Relaxed crystal structures

Ba2InSbSe5 (Cmc21), relaxed in r2SCANh:
{"group": "Cmc2_1", "cell": {"a": 4.313, "b": 19.202, "c": 13.26}, "sites": [["Ba", "4a", 0, 0.1131, 0], ["Ba", "4a", 0, 0.1293, 0.38], ["In", "4a", 0, 0.4388, 0.2416], ["Sb", "4a", 0, 0.2185, 0.6655], ["Se", "4a", 0, 0.0431, 0.6325], ["Se", "4a", 0, 0.2826, 0.026], ["Se", "4a", 0, 0.3116, 0.3196], ["Se", "4a", 0, 0.3527, 0.6877], ["Se", "4a", 0, 0.4968, 0.9102]]}

BaCu2Se3 (P21/m), relaxed in r2SCAN+rVV10:
{"group": "P2_1/m", "cell": {"a": 4.539, "b": 4.765, "c": 12.917, "beta": 98.02}, "sites": [["Ba", "2e", 0.1387, 0.25, 0.2893], ["Cu", "2e", 0.1972, 0.25, 0.9209], ["Cu", "2e", 0.2737, 0.25, 0.5708], ["Se", "2e", 0.3991, 0.25, 0.7612], ["Se", "2e", 0.7456, 0.25, 0.4969], ["Se", "2e", 0.854, 0.25, 0.0417]]}

BaCu2Se3 (Cmcm), relaxed in r2SCAN+rVV10:
{"group": "Cmcm", "cell": {"a": 7.873, "b": 13.539, "c": 5.3}, "sites": [["Ba", "4c", 0, 0.7294, 0.25], ["Cu", "8e", 0.1882, 0, 0], ["Se", "4c", 0, 0.1107, 0.25], ["Se", "8g", 0.3375, 0.8814, 0.25]]}

Ba3Bi2Se6 (C2/m), relaxed in r2SCAN+rVV10:
{"group": "C2/m", "cell": {"a": 19.067, "b": 4.447, "c": 8.399, "beta": 89.8}, "sites": [["Ba", "2a", 0, 0, 0], ["Ba", "4i", 0.6253, 0, 0.3972], ["Bi", "4i", 0.3225, 0, 0.1513], ["Se", "4i", 0.1613, 0, 0.1081], ["Se", "4i", 0.4632, 0, 0.2635], ["Se", "4i", 0.797, 0, 0.3655]]}
